Relaxed structures from a DFT study of the Au vacancy on Al/Au-terminated fluorite AuAl2(110)

They can include metastable forms and reference structures, such as a clean host or a free molecule. Learned potentials proposed many of the starting structures, and made any amorphous part.

A slab (Al40Au19), relaxed in r2SCAN with the first 24 atoms held:
59
Lattice="8.5024 -6.0121 0 8.5024 6.0121 0 0 0 24" pbc="T T F"
Al 6.377 -4.509 6.5
Al 2.126 -1.503 6.5
Al 6.377 -1.503 6.5
Al 10.628 -1.503 6.5
Au 0 0 6.5
Au 4.251 0 6.5
Au 8.502 0 6.5
Au 12.754 0 6.5
Al 2.126 1.503 6.5
Al 6.377 1.503 6.5
Al 10.628 1.503 6.5
Al 6.377 4.509 6.5
Al 8.502 -4.509 8.626
Au 6.377 -3.006 8.626
Au 10.628 -3.006 8.626
Al 4.251 -1.503 8.626
Al 8.502 -1.503 8.626
Al 12.754 -1.503 8.626
Al 4.251 1.503 8.626
Al 8.502 1.503 8.626
Al 12.754 1.503 8.626
Au 6.377 3.006 8.626
Au 10.628 3.006 8.626
Al 8.502 4.509 8.626
Au 8.499 -6.005 10.737
Al 2.135 -1.463 10.71
Al 6.372 -1.459 10.706
Al 10.625 -1.484 10.738
Al 14.877 -1.489 10.736
Au 4.252 0.017 10.734
Au 8.505 0.005 10.738
Au 12.754 -0.013 10.743
Al 10.633 1.485 10.735
Al 14.878 1.473 10.724
Al 2.124 1.493 10.763
Al 6.372 1.493 10.754
Au 6.353 -2.986 12.769
Al 8.481 -1.537 12.837
Al 8.533 1.554 12.819
Al 12.739 1.555 12.825
Au 10.651 3.049 12.802
Al 8.512 4.481 12.809
Al 8.513 -4.486 12.875
Au 10.615 -3.007 12.861
Al 12.753 -1.547 12.851
Al 4.245 -1.426 12.921
Al 4.21 1.487 12.924
Au 6.384 3.009 12.857
Al 10.612 -1.261 14.747
Al 6.358 -4.433 14.942
Al 6.369 -1.516 14.935
Au 8.438 0.052 14.874
Au 12.759 0.078 14.901
Al 6.264 1.446 14.943
Au 8.403 5.939 14.89
Al 14.794 -1.485 14.962
Al 10.594 1.59 15.009
Al 10.504 4.412 15.035
Al 4.088 -0.013 15.208

A slab (Al40Au19), relaxed in r2SCAN with the first 24 atoms held:
59
Lattice="8.5024 -6.0121 0 8.5024 6.0121 0 0 0 24" pbc="T T F"
Al 6.377 -4.509 6.5
Al 2.126 -1.503 6.5
Al 6.377 -1.503 6.5
Al 10.628 -1.503 6.5
Au 0 0 6.5
Au 4.251 0 6.5
Au 8.502 0 6.5
Au 12.754 0 6.5
Al 2.126 1.503 6.5
Al 6.377 1.503 6.5
Al 10.628 1.503 6.5
Al 6.377 4.509 6.5
Al 8.502 -4.509 8.626
Au 6.377 -3.006 8.626
Au 10.628 -3.006 8.626
Al 4.251 -1.503 8.626
Al 8.502 -1.503 8.626
Al 12.754 -1.503 8.626
Al 4.251 1.503 8.626
Al 8.502 1.503 8.626
Al 12.754 1.503 8.626
Au 6.377 3.006 8.626
Au 10.628 3.006 8.626
Al 8.502 4.509 8.626
Au 8.501 -5.995 10.734
Al 2.117 -1.463 10.709
Al 6.379 -1.488 10.735
Al 10.631 -1.484 10.737
Al 14.883 -1.46 10.707
Au 4.255 0.008 10.737
Au 8.502 -0.012 10.743
Au 12.751 0.004 10.738
Al 6.378 1.474 10.725
Al 10.623 1.485 10.735
Al 2.127 1.493 10.763
Al 14.884 1.492 10.754
Al 4.242 -1.531 12.808
Al 12.774 -1.537 12.836
Al 8.518 1.554 12.824
Al 12.724 1.554 12.819
Au 6.401 3.026 12.773
Au 10.606 3.048 12.802
Al 8.543 -4.526 12.925
Au 6.37 -3.003 12.854
Au 10.64 -3.006 12.86
Al 8.502 -1.546 12.85
Al 4.239 1.527 12.876
Al 8.509 4.585 12.919
Al 10.646 -1.263 14.748
Al 6.488 -4.562 14.945
Au 4.355 -0.075 14.889
Au 8.498 0.076 14.901
Au 12.817 0.052 14.873
Al 6.397 1.573 14.938
Al 6.385 4.5 14.932
Al 6.466 -1.493 14.966
Al 10.662 1.588 15.007
Al 10.754 4.414 15.031
Al 0.161 -0.013 15.208

A slab (Al40Au19), relaxed in r2SCAN with the first 24 atoms held:
59
Lattice="8.5024 -6.0121 0 8.5024 6.0121 0 0 0 24" pbc="T T F"
Al 6.377 -4.509 6.5
Al 2.126 -1.503 6.5
Al 6.377 -1.503 6.5
Al 10.628 -1.503 6.5
Au 0 0 6.5
Au 4.251 0 6.5
Au 8.502 0 6.5
Au 12.754 0 6.5
Al 2.126 1.503 6.5
Al 6.377 1.503 6.5
Al 10.628 1.503 6.5
Al 6.377 4.509 6.5
Al 8.502 -4.509 8.626
Au 6.377 -3.006 8.626
Au 10.628 -3.006 8.626
Al 4.251 -1.503 8.626
Al 8.502 -1.503 8.626
Al 12.754 -1.503 8.626
Al 4.251 1.503 8.626
Al 8.502 1.503 8.626
Al 12.754 1.503 8.626
Au 6.377 3.006 8.626
Au 10.628 3.006 8.626
Al 8.502 4.509 8.626
Al 2.156 -1.452 10.691
Al 6.388 -1.474 10.717
Al 14.881 -1.491 10.739
Au 12.715 -0.051 10.744
Au 0 -0.001 10.716
Au 4.29 0.05 10.744
Al 2.124 1.49 10.738
Al 10.617 1.473 10.717
Al 14.85 1.451 10.691
Al 10.591 -1.542 10.793
Au 8.502 0 10.755
Al 6.413 1.542 10.794
Au 6.371 -3.029 12.768
Al 4.281 -1.551 12.775
Al 8.466 -1.56 12.846
Al 12.724 1.55 12.774
Al 8.538 1.56 12.847
Au 10.633 3.028 12.768
Al 8.327 -4.623 12.935
Al 12.696 -1.566 12.883
Al 4.308 1.566 12.883
Al 8.678 4.622 12.935
Au 10.559 -3.121 12.963
Au 6.446 3.122 12.964
Al 15.055 -0.734 14.414
Al 1.951 0.735 14.414
Al 10.63 -1.327 14.816
Al 6.374 1.327 14.816
Au 4.307 -0.12 14.875
Au 8.502 0 14.906
Au 12.698 0.12 14.875
Al 6.438 -1.569 15.028
Al 10.566 1.568 15.03
Al 6.043 -4.179 15.124
Al 10.963 4.177 15.124

A slab (Al40Au19), relaxed in r2SCAN with the first 24 atoms held:
59
Lattice="8.5024 -6.0121 0 8.5024 6.0121 0 0 0 24" pbc="T T F"
Al 6.377 -4.509 6.5
Al 2.126 -1.503 6.5
Al 6.377 -1.503 6.5
Al 10.628 -1.503 6.5
Au 0 0 6.5
Au 4.251 0 6.5
Au 8.502 0 6.5
Au 12.754 0 6.5
Al 2.126 1.503 6.5
Al 6.377 1.503 6.5
Al 10.628 1.503 6.5
Al 6.377 4.509 6.5
Al 8.502 -4.509 8.626
Au 6.377 -3.006 8.626
Au 10.628 -3.006 8.626
Al 4.251 -1.503 8.626
Al 8.502 -1.503 8.626
Al 12.754 -1.503 8.626
Al 4.251 1.503 8.626
Al 8.502 1.503 8.626
Al 12.754 1.503 8.626
Au 6.377 3.006 8.626
Au 10.628 3.006 8.626
Al 8.502 4.509 8.626
Al 6.378 -1.474 10.724
Al 10.623 -1.485 10.735
Au 4.255 -0.007 10.737
Au 8.502 0.013 10.743
Au 12.751 -0.005 10.739
Al 2.116 1.463 10.709
Al 6.379 1.488 10.735
Al 10.631 1.484 10.738
Al 14.883 1.46 10.707
Au 8.501 5.995 10.734
Al 2.127 -1.493 10.762
Al 14.884 -1.492 10.754
Au 6.4 -3.025 12.773
Au 10.605 -3.048 12.802
Al 8.517 -1.553 12.825
Al 12.724 -1.555 12.818
Al 4.241 1.532 12.808
Al 12.775 1.537 12.837
Al 8.509 -4.584 12.918
Al 4.239 -1.525 12.876
Al 8.502 1.547 12.85
Au 6.369 3.003 12.854
Au 10.641 3.007 12.86
Al 8.543 4.524 12.923
Al 10.646 1.263 14.746
Al 6.386 -4.503 14.932
Al 6.396 -1.574 14.941
Au 8.498 -0.075 14.902
Au 12.817 -0.054 14.873
Au 4.353 0.077 14.89
Al 6.488 4.561 14.946
Al 10.753 -4.41 15.034
Al 10.661 -1.588 15.007
Al 6.464 1.493 14.964
Al 0.163 0.01 15.205

A slab (Al40Au19), relaxed in r2SCAN with the first 24 atoms held:
59
Lattice="8.5024 -6.0121 0 8.5024 6.0121 0 0 0 24" pbc="T T F"
Al 6.377 -4.509 6.5
Al 2.126 -1.503 6.5
Al 6.377 -1.503 6.5
Al 10.628 -1.503 6.5
Au 0 0 6.5
Au 4.251 0 6.5
Au 8.502 0 6.5
Au 12.754 0 6.5
Al 2.126 1.503 6.5
Al 6.377 1.503 6.5
Al 10.628 1.503 6.5
Al 6.377 4.509 6.5
Al 8.502 -4.509 8.626
Au 6.377 -3.006 8.626
Au 10.628 -3.006 8.626
Al 4.251 -1.503 8.626
Al 8.502 -1.503 8.626
Al 12.754 -1.503 8.626
Al 4.251 1.503 8.626
Al 8.502 1.503 8.626
Al 12.754 1.503 8.626
Au 6.377 3.006 8.626
Au 10.628 3.006 8.626
Al 8.502 4.509 8.626
Al 2.134 -1.455 10.701
Al 14.871 -1.455 10.701
Au 0 0.001 10.701
Au 4.301 0.007 10.746
Au 12.704 0.007 10.747
Al 2.168 1.478 10.717
Al 14.837 1.477 10.717
Al 6.397 -1.516 10.764
Al 10.608 -1.516 10.764
Au 8.503 -0.01 10.761
Al 6.411 1.517 10.753
Al 10.594 1.517 10.753
Al 8.503 -4.455 12.709
Al 4.27 -1.559 12.805
Al 12.736 -1.56 12.804
Al 8.503 1.585 12.847
Au 6.439 3.104 12.81
Au 10.566 3.104 12.81
Au 6.368 -3.082 12.928
Au 10.638 -3.082 12.928
Al 8.503 -1.549 12.851
Al 4.347 1.546 12.863
Al 12.659 1.546 12.863
Al 8.503 4.759 13.102
Al 1.911 0.759 14.403
Al 15.094 0.759 14.404
Al 6.423 -1.343 14.826
Al 10.582 -1.343 14.826
Au 4.302 -0.03 14.895
Au 12.704 -0.031 14.895
Au 8.503 0.079 14.891
Al 6.386 1.567 15.011
Al 10.619 1.567 15.011
Al 6.025 4.221 15.144
Al 10.982 4.22 15.145

A slab (Al40Au19), relaxed in r2SCAN with the first 24 atoms held:
59
Lattice="8.5024 -6.0121 0 8.5024 6.0121 0 0 0 24" pbc="T T F"
Al 6.377 -4.509 6.5
Al 2.126 -1.503 6.5
Al 6.377 -1.503 6.5
Al 10.628 -1.503 6.5
Au 0 0 6.5
Au 4.251 0 6.5
Au 8.502 0 6.5
Au 12.754 0 6.5
Al 2.126 1.503 6.5
Al 6.377 1.503 6.5
Al 10.628 1.503 6.5
Al 6.377 4.509 6.5
Al 8.502 -4.509 8.626
Au 6.377 -3.006 8.626
Au 10.628 -3.006 8.626
Al 4.251 -1.503 8.626
Al 8.502 -1.503 8.626
Al 12.754 -1.503 8.626
Al 4.251 1.503 8.626
Al 8.502 1.503 8.626
Al 12.754 1.503 8.626
Au 6.377 3.006 8.626
Au 10.628 3.006 8.626
Al 8.502 4.509 8.626
Al 2.159 -1.453 10.695
Al 6.37 -1.476 10.729
Al 14.885 -1.492 10.743
Au 4.279 0.044 10.749
Au 12.728 -0.045 10.733
Al 2.121 1.49 10.73
Al 10.621 1.468 10.714
Al 14.859 1.453 10.7
Au 8.5 6.011 10.716
Al 10.599 -1.518 10.771
Au 8.493 0.004 10.758
Al 6.395 1.541 10.803
Au 6.361 -3.044 12.772
Al 8.459 -1.576 12.827
Al 8.546 1.587 12.831
Al 12.721 1.551 12.763
Au 10.655 3.036 12.762
Al 8.403 -4.558 12.904
Au 10.585 -3.055 12.889
Al 12.712 -1.573 12.87
Al 4.306 -1.446 12.907
Al 4.222 1.499 12.937
Al 8.694 4.655 12.943
Au 6.448 3.115 12.958
Al 15.032 -0.728 14.398
Au 1.726 0.452 14.383
Al 10.604 -1.31 14.784
Al 6.308 1.337 14.804
Au 8.449 0.006 14.864
Au 12.681 0.115 14.869
Al 6.361 -1.543 14.979
Al 10.546 1.542 15.04
Al 5.983 -4.151 15.133
Al 10.852 4.142 15.11
Al 4.15 0.021 15.238

A slab (Al40Au19), relaxed in r2SCAN with the first 24 atoms held:
59
Lattice="8.5024 -6.0121 0 8.5024 6.0121 0 0 0 24" pbc="T T F"
Al 6.377 -4.509 6.5
Al 2.126 -1.503 6.5
Al 6.377 -1.503 6.5
Al 10.628 -1.503 6.5
Au 0 0 6.5
Au 4.251 0 6.5
Au 8.502 0 6.5
Au 12.754 0 6.5
Al 2.126 1.503 6.5
Al 6.377 1.503 6.5
Al 10.628 1.503 6.5
Al 6.377 4.509 6.5
Al 8.502 -4.509 8.626
Au 6.377 -3.006 8.626
Au 10.628 -3.006 8.626
Al 4.251 -1.503 8.626
Al 8.502 -1.503 8.626
Al 12.754 -1.503 8.626
Al 4.251 1.503 8.626
Al 8.502 1.503 8.626
Al 12.754 1.503 8.626
Au 6.377 3.006 8.626
Au 10.628 3.006 8.626
Al 8.502 4.509 8.626
Al 6.376 -1.489 10.736
Al 10.628 -1.489 10.731
Al 14.88 -1.488 10.735
Au 4.255 -0.011 10.738
Au 8.507 0.005 10.744
Au 12.749 0.006 10.744
Al 2.126 1.465 10.714
Al 6.372 1.467 10.717
Al 14.884 1.468 10.718
Au 8.499 6.002 10.738
Al 2.126 -1.491 10.763
Al 10.628 1.498 10.755
Au 6.406 -3.044 12.801
Au 10.628 -3.016 12.784
Al 8.503 -1.58 12.8
Al 12.753 -1.581 12.799
Al 8.506 1.557 12.842
Al 12.749 1.557 12.843
Au 6.348 2.968 12.797
Al 4.269 -1.506 12.899
Au 10.628 3.042 12.869
Al 8.483 4.505 12.897
Al 8.531 -4.604 12.962
Al 4.224 1.408 12.962
Al 10.627 -1.482 14.842
Au 2.127 1.048 14.758
Al 10.629 1.322 14.758
Au 8.464 -0.067 14.857
Au 12.792 -0.071 14.857
Al 6.373 1.438 14.892
Al 14.885 1.428 14.887
Al 6.347 -1.573 14.97
Al 6.407 4.432 14.974
Al 4.191 -0.131 15.29
Al 8.565 5.876 15.288

A slab (Al40Au19), relaxed in r2SCAN with the first 24 atoms held:
59
Lattice="8.5024 -6.0121 0 8.5024 6.0121 0 0 0 24" pbc="T T F"
Al 6.377 -4.509 6.5
Al 2.126 -1.503 6.5
Al 6.377 -1.503 6.5
Al 10.628 -1.503 6.5
Au 0 0 6.5
Au 4.251 0 6.5
Au 8.502 0 6.5
Au 12.754 0 6.5
Al 2.126 1.503 6.5
Al 6.377 1.503 6.5
Al 10.628 1.503 6.5
Al 6.377 4.509 6.5
Al 8.502 -4.509 8.626
Au 6.377 -3.006 8.626
Au 10.628 -3.006 8.626
Al 4.251 -1.503 8.626
Al 8.502 -1.503 8.626
Al 12.754 -1.503 8.626
Al 4.251 1.503 8.626
Al 8.502 1.503 8.626
Al 12.754 1.503 8.626
Au 6.377 3.006 8.626
Au 10.628 3.006 8.626
Al 8.502 4.509 8.626
Al 6.376 -1.489 10.736
Al 10.628 -1.489 10.731
Al 14.88 -1.489 10.735
Au 4.255 -0.011 10.738
Au 8.507 0.005 10.744
Au 12.749 0.006 10.744
Al 2.126 1.465 10.714
Al 6.372 1.467 10.717
Al 14.884 1.468 10.718
Au 8.499 6.002 10.738
Al 2.125 -1.49 10.762
Al 10.628 1.498 10.756
Au 6.406 -3.044 12.8
Au 10.628 -3.016 12.785
Al 8.504 -1.582 12.799
Al 12.753 -1.581 12.799
Al 8.506 1.557 12.842
Al 12.748 1.557 12.842
Au 6.347 2.968 12.799
Al 4.269 -1.507 12.897
Au 10.627 3.043 12.869
Al 8.483 4.505 12.898
Al 8.532 -4.604 12.963
Al 4.223 1.407 12.963
Al 10.628 -1.483 14.844
Au 2.126 1.053 14.764
Al 10.628 1.321 14.756
Au 8.464 -0.071 14.857
Au 12.792 -0.071 14.857
Al 6.37 1.43 14.887
Al 14.886 1.427 14.884
Al 6.346 -1.574 14.97
Al 6.408 4.435 14.972
Al 4.186 -0.139 15.288
Al 8.567 5.875 15.287

A slab (Al40Au19), relaxed in r2SCAN with the first 24 atoms held:
59
Lattice="8.5024 -6.0121 0 8.5024 6.0121 0 0 0 24" pbc="T T F"
Al 6.377 -4.509 6.5
Al 2.126 -1.503 6.5
Al 6.377 -1.503 6.5
Al 10.628 -1.503 6.5
Au 0 0 6.5
Au 4.251 0 6.5
Au 8.502 0 6.5
Au 12.754 0 6.5
Al 2.126 1.503 6.5
Al 6.377 1.503 6.5
Al 10.628 1.503 6.5
Al 6.377 4.509 6.5
Al 8.502 -4.509 8.626
Au 6.377 -3.006 8.626
Au 10.628 -3.006 8.626
Al 4.251 -1.503 8.626
Al 8.502 -1.503 8.626
Al 12.754 -1.503 8.626
Al 4.251 1.503 8.626
Al 8.502 1.503 8.626
Al 12.754 1.503 8.626
Au 6.377 3.006 8.626
Au 10.628 3.006 8.626
Al 8.502 4.509 8.626
Au 8.467 -5.959 10.708
Al 6.398 -1.491 10.745
Al 14.868 -1.473 10.705
Al 2.104 -1.433 10.684
Au 4.269 0.02 10.702
Au 12.733 -0.016 10.749
Al 2.136 1.498 10.746
Al 6.416 1.466 10.718
Al 10.617 1.494 10.736
Al 6.344 -4.478 10.778
Al 10.644 -1.577 10.835
Au 8.544 -0.058 10.767
Al 12.687 1.55 12.744
Al 4.193 -1.49 12.773
Al 8.52 1.564 12.776
Au 6.395 3.02 12.781
Au 10.562 3.091 12.781
Al 8.456 4.631 12.837
Al 8.435 -4.503 12.864
Au 6.374 -2.941 12.936
Al 8.543 -1.579 12.936
Al 12.805 -1.55 12.88
Au 10.725 -3.194 13.047
Al 4.471 1.326 13.003
Al 2.067 0.466 14.29
Al 6.002 -0.847 14.728
Al 10.761 -1.214 14.756
Au 8.611 0.129 14.878
Au 12.948 0.103 14.909
Al 10.746 1.707 14.999
Al 6.655 1.765 15.048
Al 6.483 4.495 15.053
Al 5.037 -3.429 15.179
Au 3.296 -1.573 15.306
Al 9.257 4.275 15.38

A slab (Al40Au19), relaxed in r2SCAN with the first 24 atoms held:
59
Lattice="8.5024 -6.0121 0 8.5024 6.0121 0 0 0 24" pbc="T T F"
Al 6.377 -4.509 6.5
Al 2.126 -1.503 6.5
Al 6.377 -1.503 6.5
Al 10.628 -1.503 6.5
Au 0 0 6.5
Au 4.251 0 6.5
Au 8.502 0 6.5
Au 12.754 0 6.5
Al 2.126 1.503 6.5
Al 6.377 1.503 6.5
Al 10.628 1.503 6.5
Al 6.377 4.509 6.5
Al 8.502 -4.509 8.626
Au 6.377 -3.006 8.626
Au 10.628 -3.006 8.626
Al 4.251 -1.503 8.626
Al 8.502 -1.503 8.626
Al 12.754 -1.503 8.626
Al 4.251 1.503 8.626
Al 8.502 1.503 8.626
Al 12.754 1.503 8.626
Au 6.377 3.006 8.626
Au 10.628 3.006 8.626
Al 8.502 4.509 8.626
Al 2.125 -1.464 10.715
Al 6.398 -1.48 10.727
Al 14.858 -1.481 10.728
Au 4.287 0 10.721
Au 16.969 0 10.721
Al 2.125 1.463 10.715
Al 6.397 1.481 10.729
Al 14.858 1.479 10.727
Al 10.628 -1.52 10.762
Au 8.532 0.001 10.768
Au 12.724 0 10.768
Al 10.628 1.521 10.762
Au 6.377 -3.007 12.803
Al 8.518 -1.594 12.84
Al 12.737 -1.593 12.841
Al 8.518 1.594 12.841
Al 12.737 1.594 12.841
Au 6.376 3.006 12.807
Al 8.499 -4.59 12.942
Au 10.628 -3.104 12.856
Al 4.257 -1.423 12.94
Al 4.253 1.421 12.942
Au 10.628 3.105 12.857
Al 8.498 4.589 12.941
Au 2.124 -0.006 14.181
Al 10.628 -1.388 14.777
Al 10.627 1.387 14.777
Au 8.472 -0.002 14.857
Au 12.782 0.001 14.857
Al 6.355 -4.481 14.972
Al 6.397 -1.532 14.973
Al 6.396 1.522 14.967
Al 6.355 4.488 14.969
Al 4.297 -0.004 15.35
Al 16.956 0.001 15.351

A slab (Al40Au19), relaxed in r2SCAN with the first 24 atoms held:
59
Lattice="8.5024 -6.0121 0 8.5024 6.0121 0 0 0 24" pbc="T T F"
Al 6.377 -4.509 6.5
Al 2.126 -1.503 6.5
Al 6.377 -1.503 6.5
Al 10.628 -1.503 6.5
Au 0 0 6.5
Au 4.251 0 6.5
Au 8.502 0 6.5
Au 12.754 0 6.5
Al 2.126 1.503 6.5
Al 6.377 1.503 6.5
Al 10.628 1.503 6.5
Al 6.377 4.509 6.5
Al 8.502 -4.509 8.626
Au 6.377 -3.006 8.626
Au 10.628 -3.006 8.626
Al 4.251 -1.503 8.626
Al 8.502 -1.503 8.626
Al 12.754 -1.503 8.626
Al 4.251 1.503 8.626
Al 8.502 1.503 8.626
Al 12.754 1.503 8.626
Au 6.377 3.006 8.626
Au 10.628 3.006 8.626
Al 8.502 4.509 8.626
Al 6.379 -1.467 10.721
Al 10.657 -1.49 10.739
Au 4.25 -0.009 10.695
Au 8.53 -0.004 10.699
Au 16.975 -0.001 10.701
Al 2.131 1.456 10.713
Al 6.382 1.479 10.736
Al 10.604 4.524 10.744
Al 14.855 -1.505 10.759
Au 12.751 0.017 10.804
Al 10.639 1.518 10.77
Al 14.854 1.514 10.773
Al 8.559 -1.571 12.737
Al 8.507 -4.503 12.765
Au 10.714 -3.08 12.814
Al 4.152 -1.467 12.829
Al 8.548 1.47 12.79
Au 6.328 -2.901 12.892
Al 12.787 -1.578 12.896
Al 4.3 1.405 12.9
Al 12.707 1.576 12.911
Au 6.401 2.958 12.86
Au 10.585 3.074 12.922
Al 8.467 4.645 12.872
Al 6.029 -0.426 14.343
Al 14.995 -1.395 14.936
Au 8.475 -0.174 14.898
Au 12.744 -0.026 14.946
Al 14.87 1.404 14.873
Al 10.651 -1.52 14.96
Al 10.564 1.383 15.01
Au 8.647 -3.218 15.069
Al 8.773 -5.762 15.235
Al 7.232 2.019 15.242
Al 9.528 3.823 15.325

A slab (Al40Au19), relaxed in r2SCAN with the first 24 atoms held:
59
Lattice="8.5024 -6.0121 0 8.5024 6.0121 0 0 0 24" pbc="T T F"
Al 6.377 -4.509 6.5
Al 2.126 -1.503 6.5
Al 6.377 -1.503 6.5
Al 10.628 -1.503 6.5
Au 0 0 6.5
Au 4.251 0 6.5
Au 8.502 0 6.5
Au 12.754 0 6.5
Al 2.126 1.503 6.5
Al 6.377 1.503 6.5
Al 10.628 1.503 6.5
Al 6.377 4.509 6.5
Al 8.502 -4.509 8.626
Au 6.377 -3.006 8.626
Au 10.628 -3.006 8.626
Al 4.251 -1.503 8.626
Al 8.502 -1.503 8.626
Al 12.754 -1.503 8.626
Al 4.251 1.503 8.626
Al 8.502 1.503 8.626
Al 12.754 1.503 8.626
Au 6.377 3.006 8.626
Au 10.628 3.006 8.626
Al 8.502 4.509 8.626
Al 2.131 -1.484 10.73
Al 6.383 -1.456 10.709
Al 10.64 -1.481 10.732
Au 4.239 0.002 10.704
Au 8.537 0.031 10.736
Al 2.094 1.473 10.71
Al 6.382 1.484 10.74
Al 14.862 1.488 10.733
Au 8.477 5.989 10.738
Au 12.757 -0.007 10.762
Al 10.66 1.518 10.769
Al 6.35 4.486 10.78
Al 8.441 -4.514 12.829
Au 6.361 -2.957 12.781
Au 10.61 -3.043 12.826
Al 8.528 -1.545 12.784
Al 4.145 1.488 12.805
Al 12.765 1.574 12.85
Al 8.473 4.481 12.827
Al 12.719 -1.564 12.856
Al 8.583 1.554 12.862
Au 6.347 2.905 12.934
Au 10.698 3.106 12.879
Al 4.327 -1.351 12.979
Al 6.114 0.681 14.343
Al 14.885 -1.312 14.761
Au 8.524 -0.062 14.876
Au 12.752 0.036 14.893
Au 8.517 -5.986 14.976
Al 6.366 -4.459 14.992
Al 10.675 -1.469 15.031
Al 10.621 1.457 15.012
Al 6.696 -1.832 15.135
Al 10.087 -4.073 15.161
Al 10.048 4.092 15.19

A slab (Al40Au19), relaxed in r2SCAN with the first 24 atoms held:
59
Lattice="8.5024 -6.0121 0 8.5024 6.0121 0 0 0 24" pbc="T T F"
Al 6.377 -4.509 6.5
Al 2.126 -1.503 6.5
Al 6.377 -1.503 6.5
Al 10.628 -1.503 6.5
Au 0 0 6.5
Au 4.251 0 6.5
Au 8.502 0 6.5
Au 12.754 0 6.5
Al 2.126 1.503 6.5
Al 6.377 1.503 6.5
Al 10.628 1.503 6.5
Al 6.377 4.509 6.5
Al 8.502 -4.509 8.626
Au 6.377 -3.006 8.626
Au 10.628 -3.006 8.626
Al 4.251 -1.503 8.626
Al 8.502 -1.503 8.626
Al 12.754 -1.503 8.626
Al 4.251 1.503 8.626
Al 8.502 1.503 8.626
Al 12.754 1.503 8.626
Au 6.377 3.006 8.626
Au 10.628 3.006 8.626
Al 8.502 4.509 8.626
Au 8.496 -5.999 10.718
Al 6.372 -1.487 10.742
Al 14.893 -1.481 10.728
Al 2.125 -1.442 10.694
Au 4.276 0.042 10.731
Au 12.731 -0.03 10.715
Al 10.596 1.469 10.708
Al 14.856 1.49 10.741
Al 10.599 -1.53 10.778
Au 8.489 -0.024 10.764
Al 2.127 1.505 10.755
Al 6.403 1.523 10.769
Al 12.689 1.499 12.738
Au 10.584 3.037 12.746
Al 8.388 -4.487 12.803
Al 4.218 -1.524 12.752
Al 12.746 -1.497 12.835
Al 8.488 1.568 12.834
Au 6.329 -3.007 12.896
Al 8.477 -1.55 12.879
Al 4.34 1.558 12.862
Au 6.439 3.115 12.891
Au 10.622 -3.077 12.965
Al 8.57 4.683 13.011
Al 1.859 0.725 14.357
Al 10.654 -1.259 14.768
Al 6.501 -1.353 14.942
Au 4.28 -0.065 14.872
Au 8.544 0.099 14.93
Au 12.767 0.134 14.937
Al 6.37 1.509 15.046
Al 10.587 1.63 15.032
Al 10.784 4.258 15.1
Al 4.689 -3.284 15.181
Al 14.353 -1.815 15.183

A slab (Al40Au19), relaxed in r2SCAN with the first 24 atoms held:
59
Lattice="8.5024 -6.0121 0 8.5024 6.0121 0 0 0 24" pbc="T T F"
Al 6.377 -4.509 6.5
Al 2.126 -1.503 6.5
Al 6.377 -1.503 6.5
Al 10.628 -1.503 6.5
Au 0 0 6.5
Au 4.251 0 6.5
Au 8.502 0 6.5
Au 12.754 0 6.5
Al 2.126 1.503 6.5
Al 6.377 1.503 6.5
Al 10.628 1.503 6.5
Al 6.377 4.509 6.5
Al 8.502 -4.509 8.626
Au 6.377 -3.006 8.626
Au 10.628 -3.006 8.626
Al 4.251 -1.503 8.626
Al 8.502 -1.503 8.626
Al 12.754 -1.503 8.626
Al 4.251 1.503 8.626
Al 8.502 1.503 8.626
Al 12.754 1.503 8.626
Au 6.377 3.006 8.626
Au 10.628 3.006 8.626
Al 8.502 4.509 8.626
Al 2.132 -1.456 10.709
Al 6.389 -1.48 10.732
Al 14.884 -1.484 10.73
Au 4.285 0.031 10.736
Au 12.728 -0.023 10.738
Au 16.991 0.001 10.704
Al 2.131 1.483 10.739
Al 10.611 1.488 10.733
Al 14.846 1.473 10.71
Al 10.601 -1.527 10.78
Au 8.506 -0.006 10.762
Al 6.408 1.518 10.769
Al 8.396 -4.524 12.804
Au 6.358 -3.043 12.826
Al 4.276 -1.545 12.783
Al 12.723 -1.531 12.827
Al 12.692 1.498 12.83
Au 10.612 3.055 12.781
Au 10.598 -3.108 12.934
Al 8.467 -1.563 12.856
Al 4.331 1.553 12.862
Al 8.513 1.574 12.851
Au 6.446 3.105 12.88
Al 8.578 4.661 12.98
Al 1.861 0.68 14.343
Al 10.633 -1.313 14.761
Au 4.272 -0.063 14.877
Au 8.5 0.036 14.894
Al 6.423 -1.47 15.031
Au 12.767 0.025 14.977
Al 6.369 1.456 15.013
Al 10.616 1.552 14.992
Al 10.947 4.18 15.136
Al 5.838 -4.076 15.16
Al 5.792 4.088 15.191

A slab (Al40Au19), relaxed in r2SCAN with the first 24 atoms held:
59
Lattice="8.5024 -6.0121 0 8.5024 6.0121 0 0 0 24" pbc="T T F"
Al 6.377 -4.509 6.5
Al 2.126 -1.503 6.5
Al 6.377 -1.503 6.5
Al 10.628 -1.503 6.5
Au 0 0 6.5
Au 4.251 0 6.5
Au 8.502 0 6.5
Au 12.754 0 6.5
Al 2.126 1.503 6.5
Al 6.377 1.503 6.5
Al 10.628 1.503 6.5
Al 6.377 4.509 6.5
Al 8.502 -4.509 8.626
Au 6.377 -3.006 8.626
Au 10.628 -3.006 8.626
Al 4.251 -1.503 8.626
Al 8.502 -1.503 8.626
Al 12.754 -1.503 8.626
Al 4.251 1.503 8.626
Al 8.502 1.503 8.626
Al 12.754 1.503 8.626
Au 6.377 3.006 8.626
Au 10.628 3.006 8.626
Al 8.502 4.509 8.626
Al 10.591 -4.528 10.721
Al 2.123 -1.456 10.704
Al 6.378 -1.46 10.706
Al 10.638 -1.499 10.749
Au 4.254 0.009 10.712
Au 8.53 0.008 10.74
Au 16.971 0.001 10.736
Al 6.403 1.485 10.731
Al 10.651 1.495 10.736
Au 12.758 -0.016 10.765
Al 14.855 1.506 10.751
Al 6.374 4.494 10.774
Al 4.197 1.588 12.726
Al 8.442 -4.488 12.847
Au 6.318 -2.924 12.813
Al 8.5 -1.554 12.799
Al 12.743 1.594 12.822
Au 10.665 3.078 12.793
Au 10.595 -3.027 12.877
Al 12.765 -1.564 12.857
Al 8.582 1.553 12.851
Au 6.392 2.935 12.932
Al 8.509 4.538 12.887
Al 4.244 -1.294 13.04
Al 6.12 0.775 14.418
Au 2.734 0.439 14.484
Al 10.69 -1.302 14.79
Al 14.983 -1.248 14.75
Au 8.541 -0.014 14.886
Au 12.824 0.088 14.864
Al 6.427 -4.42 15.028
Al 10.657 1.532 15.011
Al 8.706 -5.826 15.147
Al 6.724 -1.774 15.126
Al 10.377 4.169 15.122
